Relaxed surfaces of CrSn6Ge6Te13 (R3)

Miller indices refer to the conventional cell with roughly a = 15.6 Å, c = 10.9 Å. A slab's termination, or an adsorbate's site, needn't be the most stable one. Unless it was free, the lattice is the bulk crystal's, which may come from another functional.

A (31-42) slab with H added as an adsorbate (3 Cr, 18 Ge, 1 H, 18 Sn and 39 Te atoms, net moment 11 μB), relaxed in RPBE with the first 52 atoms held:
79
Lattice="9.9002 0 0 -1.3554 26.1973 0 0 0 21.0361" pbc="T T F"
Te 4.906 18.489 6.023
Te 2.566 4.594 6.14
Sn -0.517 13.542 6.145
Te 8.482 16.785 6.082
Te 6.78 22.958 6.126
Te 0.292 0.955 6.171
Te 8.363 6.803 6.171
Sn 7.366 9.621 6.22
Te 6.516 13.045 6.228
Cr 5.673 15.758 6.209
Sn 3.511 21.792 6.206
Sn -0.237 23.679 6.21
Ge 2.886 1.797 6.31
Te 6.342 2.724 6.332
Ge 8.977 3.486 6.296
Ge 5.268 5.265 6.27
Te 0.733 10.758 6.3
Te 2.973 14.864 6.261
Sn 1.735 17.49 6.276
Ge 7.505 19.352 6.268
Te 0.732 20.892 6.298
Ge 5.728 25.487 6.338
Sn 1.316 7.63 6.352
Te 4.484 8.857 6.375
Ge 3.475 11.428 6.354
Te 3.003 24.835 6.485
Te 5.665 15.823 9.046
Te 9.221 3.734 9.142
Te 5.377 5.846 9.119
Te 3.467 1.57 9.174
Te 3.647 11.884 9.191
Te -0.164 13.728 9.222
Te 7.897 19.872 9.152
Te 5.725 25.928 9.202
Sn 8.31 6.663 9.338
Te 7.573 9.946 9.292
Ge 2.591 14.541 9.319
Te 3.775 22.072 9.276
Sn 6.8 22.717 9.307
Te 0.136 23.937 9.263
Cr 2.892 24.832 9.305
Sn 2.288 4.558 9.412
Te 1.585 7.839 9.436
Ge 4.364 8.51 9.383
Ge 6.39 12.664 9.425
Sn 8.581 16.591 9.379
Te 1.763 17.959 9.384
Sn 4.734 18.752 9.399
Sn 0.293 0.519 9.456
Ge 6.297 2.469 9.454
Ge 0.453 10.598 9.479
Ge 0.833 20.676 9.49
Ge 9.16 3.537 12.074
Ge 3.412 11.435 12.071
Sn 5.525 15.713 12.136
Ge 7.558 19.644 12.055
Ge 3.657 21.692 12.105
Ge -0.137 23.553 12.121
Te 2.867 24.896 12.118
Sn 5.297 5.575 12.226
Ge 1.615 17.465 12.217
Sn 3.22 1.578 12.255
Cr 1.505 7.75 12.345
Sn -0.554 13.666 12.282
Te 2.618 14.907 12.33
Sn 5.823 25.561 12.281
Te 6.462 2.779 12.373
Te 4.311 8.829 12.38
Sn 7.42 9.496 12.367
Te 0.743 10.564 12.377
Te 6.484 12.835 12.356
Te 0.955 20.987 12.366
Te 7.026 22.796 12.431
Te 0.3 0.917 12.499
Te 2.384 5.044 12.479
Te 8.747 6.853 12.51
Te 8.741 16.908 12.494
Te 4.863 19.059 12.457
H 1.541 7.794 13.964

A (31-42) slab with H added as an adsorbate (3 Cr, 18 Ge, 1 H, 18 Sn and 39 Te atoms, net moment 11 μB), relaxed in RPBE with the first 52 atoms held:
79
Lattice="9.9002 0 0 -1.3554 26.1973 0 0 0 21.0361" pbc="T T F"
Te 0.301 0.919 6.039
Te 2.385 5.027 6.031
Te 8.724 6.857 5.98
Te 8.74 16.92 6.047
Te 4.291 8.833 6.128
Te 0.743 10.585 6.133
Te 4.872 19.055 6.084
Te 7.021 22.812 6.118
Te 6.465 2.792 6.171
Cr 1.5 7.743 6.22
Sn 7.424 9.5 6.16
Te 6.49 12.841 6.19
Te 2.613 14.912 6.212
Te 0.954 20.982 6.174
Sn 3.22 1.572 6.28
Sn 5.295 5.579 6.31
Sn -0.544 13.66 6.254
Ge 1.615 17.476 6.324
Sn 5.817 25.558 6.259
Sn 5.522 15.715 6.41
Ge 3.666 21.673 6.434
Ge -0.133 23.55 6.422
Te 2.864 24.894 6.421
Ge 9.17 3.538 6.466
Ge 3.415 11.445 6.464
Ge 7.578 19.629 6.489
Ge 0.833 20.676 9.046
Sn 0.293 0.519 9.08
Ge 6.297 2.469 9.082
Sn 2.288 4.558 9.124
Te 1.585 7.839 9.1
Ge 0.453 10.598 9.057
Ge 6.39 12.664 9.111
Sn 4.734 18.752 9.137
Sn 8.31 6.663 9.198
Ge 4.364 8.51 9.154
Te 7.573 9.946 9.244
Ge 2.591 14.541 9.217
Sn 8.581 16.591 9.157
Te 1.763 17.959 9.152
Sn 6.8 22.717 9.229
Cr 2.892 24.832 9.231
Te 3.647 11.884 9.345
Te -0.164 13.728 9.314
Te 3.775 22.072 9.26
Te 0.136 23.937 9.273
Te 5.725 25.928 9.334
Te 3.467 1.57 9.362
Te 9.221 3.734 9.394
Te 5.377 5.846 9.417
Te 7.897 19.872 9.384
Te 5.665 15.823 9.49
Te 3.006 24.822 12.056
Ge 2.885 1.792 12.228
Te 6.342 2.725 12.207
Ge 8.977 3.488 12.241
Sn 1.322 7.63 12.19
Te 4.489 8.859 12.163
Te 0.728 10.754 12.246
Ge 3.471 11.43 12.188
Te 6.505 13.037 12.235
Te 2.964 14.861 12.236
Ge 5.735 25.479 12.202
Ge 5.26 5.264 12.271
Sn 7.374 9.617 12.315
Cr 5.638 15.736 12.344
Sn 1.686 17.486 12.253
Ge 7.486 19.349 12.276
Te 0.73 20.89 12.258
Sn 3.516 21.779 12.328
Sn -0.227 23.683 12.33
Te 0.289 0.951 12.372
Te 2.56 4.589 12.403
Te 8.368 6.797 12.371
Sn -0.527 13.541 12.386
Te 8.477 16.781 12.431
Te 6.786 22.954 12.413
Te 4.895 18.472 12.451
H 5.609 15.666 13.958

A (31-42) slab (3 Cr, 18 Ge, 18 Sn and 39 Te atoms, net moment 12 μB), relaxed in RPBE with the first 52 atoms held:
78
Lattice="9.9002 0 0 -1.3554 26.1973 0 0 0 21.0361" pbc="T T F"
Te 4.906 18.489 6.023
Te 2.566 4.594 6.14
Sn -0.517 13.542 6.145
Te 8.482 16.785 6.082
Te 6.78 22.958 6.126
Te 0.292 0.955 6.171
Te 8.363 6.803 6.171
Sn 7.366 9.621 6.22
Te 6.516 13.045 6.228
Cr 5.673 15.758 6.209
Sn 3.511 21.792 6.206
Sn -0.237 23.679 6.21
Ge 2.886 1.797 6.31
Te 6.342 2.724 6.332
Ge 8.977 3.486 6.296
Ge 5.268 5.265 6.27
Te 0.733 10.758 6.3
Te 2.973 14.864 6.261
Sn 1.735 17.49 6.276
Ge 7.505 19.352 6.268
Te 0.732 20.892 6.298
Ge 5.728 25.487 6.338
Sn 1.316 7.63 6.352
Te 4.484 8.857 6.375
Ge 3.475 11.428 6.354
Te 3.003 24.835 6.485
Te 5.665 15.823 9.046
Te 9.221 3.734 9.142
Te 5.377 5.846 9.119
Te 3.467 1.57 9.174
Te 3.647 11.884 9.191
Te -0.164 13.728 9.222
Te 7.897 19.872 9.152
Te 5.725 25.928 9.202
Sn 8.31 6.663 9.338
Te 7.573 9.946 9.292
Ge 2.591 14.541 9.319
Te 3.775 22.072 9.276
Sn 6.8 22.717 9.307
Te 0.136 23.937 9.263
Cr 2.892 24.832 9.305
Sn 2.288 4.558 9.412
Te 1.585 7.839 9.436
Ge 4.364 8.51 9.383
Ge 6.39 12.664 9.425
Sn 8.581 16.591 9.379
Te 1.763 17.959 9.384
Sn 4.734 18.752 9.399
Sn 0.293 0.519 9.456
Ge 6.297 2.469 9.454
Ge 0.453 10.598 9.479
Ge 0.833 20.676 9.49
Ge 9.166 3.539 12.077
Ge 3.412 11.443 12.075
Sn 5.524 15.717 12.135
Ge 7.559 19.643 12.054
Ge 3.655 21.696 12.103
Ge -0.136 23.556 12.12
Te 2.87 24.891 12.122
Sn 5.306 5.579 12.23
Ge 1.615 17.471 12.216
Sn 3.225 1.574 12.258
Cr 1.508 7.753 12.325
Sn -0.555 13.675 12.286
Te 2.616 14.912 12.33
Sn 5.824 25.565 12.28
Te 6.467 2.778 12.374
Te 4.299 8.836 12.414
Sn 7.433 9.499 12.373
Te 0.741 10.579 12.407
Te 6.484 12.841 12.358
Te 0.954 20.988 12.366
Te 7.026 22.802 12.431
Te 0.304 0.918 12.5
Te 2.395 5.039 12.508
Te 8.737 16.919 12.494
Te 4.861 19.062 12.458
Te 8.734 6.856 12.577

A (31-42) slab with CO added as an adsorbate (1 C, 3 Cr, 18 Ge, 1 O, 18 Sn and 39 Te atoms, net moment 12 μB), relaxed in RPBE with the first 52 atoms held:
80
Lattice="9.9002 0 0 -1.3554 26.1973 0 0 0 21.0361" pbc="T T F"
Te 0.301 0.919 6.039
Te 2.385 5.027 6.031
Te 8.724 6.857 5.98
Te 8.74 16.92 6.047
Te 4.291 8.833 6.128
Te 0.743 10.585 6.133
Te 4.872 19.055 6.084
Te 7.021 22.812 6.118
Te 6.465 2.792 6.171
Cr 1.5 7.743 6.22
Sn 7.424 9.5 6.16
Te 6.49 12.841 6.19
Te 2.613 14.912 6.212
Te 0.954 20.982 6.174
Sn 3.22 1.572 6.28
Sn 5.295 5.579 6.31
Sn -0.544 13.66 6.254
Ge 1.615 17.476 6.324
Sn 5.817 25.558 6.259
Sn 5.522 15.715 6.41
Ge 3.666 21.673 6.434
Ge -0.133 23.55 6.422
Te 2.864 24.894 6.421
Ge 9.17 3.538 6.466
Ge 3.415 11.445 6.464
Ge 7.578 19.629 6.489
Ge 0.833 20.676 9.046
Sn 0.293 0.519 9.08
Ge 6.297 2.469 9.082
Sn 2.288 4.558 9.124
Te 1.585 7.839 9.1
Ge 0.453 10.598 9.057
Ge 6.39 12.664 9.111
Sn 4.734 18.752 9.137
Sn 8.31 6.663 9.198
Ge 4.364 8.51 9.154
Te 7.573 9.946 9.244
Ge 2.591 14.541 9.217
Sn 8.581 16.591 9.157
Te 1.763 17.959 9.152
Sn 6.8 22.717 9.229
Cr 2.892 24.832 9.231
Te 3.647 11.884 9.345
Te -0.164 13.728 9.314
Te 3.775 22.072 9.26
Te 0.136 23.937 9.273
Te 5.725 25.928 9.334
Te 3.467 1.57 9.362
Te 9.221 3.734 9.394
Te 5.377 5.846 9.417
Te 7.897 19.872 9.384
Te 5.665 15.823 9.49
Te 3.014 24.826 12.079
Ge 2.885 1.804 12.222
Te 6.343 2.727 12.214
Ge 8.98 3.487 12.241
Sn 1.34 7.635 12.188
Te 4.495 8.863 12.171
Ge 3.479 11.433 12.188
Te 6.525 13.057 12.243
Te 2.865 14.864 12.207
Sn 1.655 17.536 12.244
Ge 5.739 25.486 12.203
Ge 5.269 5.268 12.27
Sn 7.392 9.602 12.313
Te 0.738 10.762 12.257
Cr 5.601 15.712 12.257
Ge 7.539 19.384 12.261
Te 0.735 20.91 12.267
Sn 3.513 21.816 12.323
Sn -0.237 23.699 12.323
Te 0.289 0.962 12.383
Te 2.566 4.596 12.42
Te 8.376 6.807 12.383
Sn -0.455 13.556 12.381
Te 8.543 16.814 12.4
Te 4.953 18.444 12.432
Te 6.791 22.958 12.419
C 5.619 15.614 14.241
O 5.608 15.553 15.392

A (31-42) slab with CO added as an adsorbate (1 C, 3 Cr, 18 Ge, 1 O, 18 Sn and 39 Te atoms, net moment 12 μB), relaxed in RPBE with the first 52 atoms held:
80
Lattice="9.9002 0 0 -1.3554 26.1973 0 0 0 21.0361" pbc="T T F"
Te 4.906 18.489 6.023
Te 2.566 4.594 6.14
Sn -0.517 13.542 6.145
Te 8.482 16.785 6.082
Te 6.78 22.958 6.126
Te 0.292 0.955 6.171
Te 8.363 6.803 6.171
Sn 7.366 9.621 6.22
Te 6.516 13.045 6.228
Cr 5.673 15.758 6.209
Sn 3.511 21.792 6.206
Sn -0.237 23.679 6.21
Ge 2.886 1.797 6.31
Te 6.342 2.724 6.332
Ge 8.977 3.486 6.296
Ge 5.268 5.265 6.27
Te 0.733 10.758 6.3
Te 2.973 14.864 6.261
Sn 1.735 17.49 6.276
Ge 7.505 19.352 6.268
Te 0.732 20.892 6.298
Ge 5.728 25.487 6.338
Sn 1.316 7.63 6.352
Te 4.484 8.857 6.375
Ge 3.475 11.428 6.354
Te 3.003 24.835 6.485
Te 5.665 15.823 9.046
Te 9.221 3.734 9.142
Te 5.377 5.846 9.119
Te 3.467 1.57 9.174
Te 3.647 11.884 9.191
Te -0.164 13.728 9.222
Te 7.897 19.872 9.152
Te 5.725 25.928 9.202
Sn 8.31 6.663 9.338
Te 7.573 9.946 9.292
Ge 2.591 14.541 9.319
Te 3.775 22.072 9.276
Sn 6.8 22.717 9.307
Te 0.136 23.937 9.263
Cr 2.892 24.832 9.305
Sn 2.288 4.558 9.412
Te 1.585 7.839 9.436
Ge 4.364 8.51 9.383
Ge 6.39 12.664 9.425
Sn 8.581 16.591 9.379
Te 1.763 17.959 9.384
Sn 4.734 18.752 9.399
Sn 0.293 0.519 9.456
Ge 6.297 2.469 9.454
Ge 0.453 10.598 9.479
Ge 0.833 20.676 9.49
Ge 9.175 3.523 12.075
Ge 3.427 11.447 12.063
Sn 5.533 15.735 12.135
Ge 7.545 19.67 12.052
Ge 3.648 21.701 12.102
Ge -0.135 23.547 12.12
Te 2.871 24.898 12.128
Sn 5.336 5.575 12.22
Ge 1.621 17.459 12.218
Sn 3.223 1.583 12.253
Cr 1.368 7.672 12.261
Sn -0.546 13.705 12.285
Te 2.636 14.904 12.327
Sn 5.82 25.557 12.279
Te 6.469 2.772 12.37
Te 4.372 8.85 12.354
Sn 7.356 9.536 12.363
Te 0.775 10.548 12.357
Te 6.503 12.858 12.353
Te 0.954 20.981 12.368
Te 7.03 22.786 12.435
Te 0.305 0.909 12.499
Te 2.364 4.998 12.459
Te 8.535 6.805 12.49
Te 8.758 16.884 12.498
Te 4.864 19.07 12.459
C 1.465 7.711 14.262
O 1.509 7.731 15.414
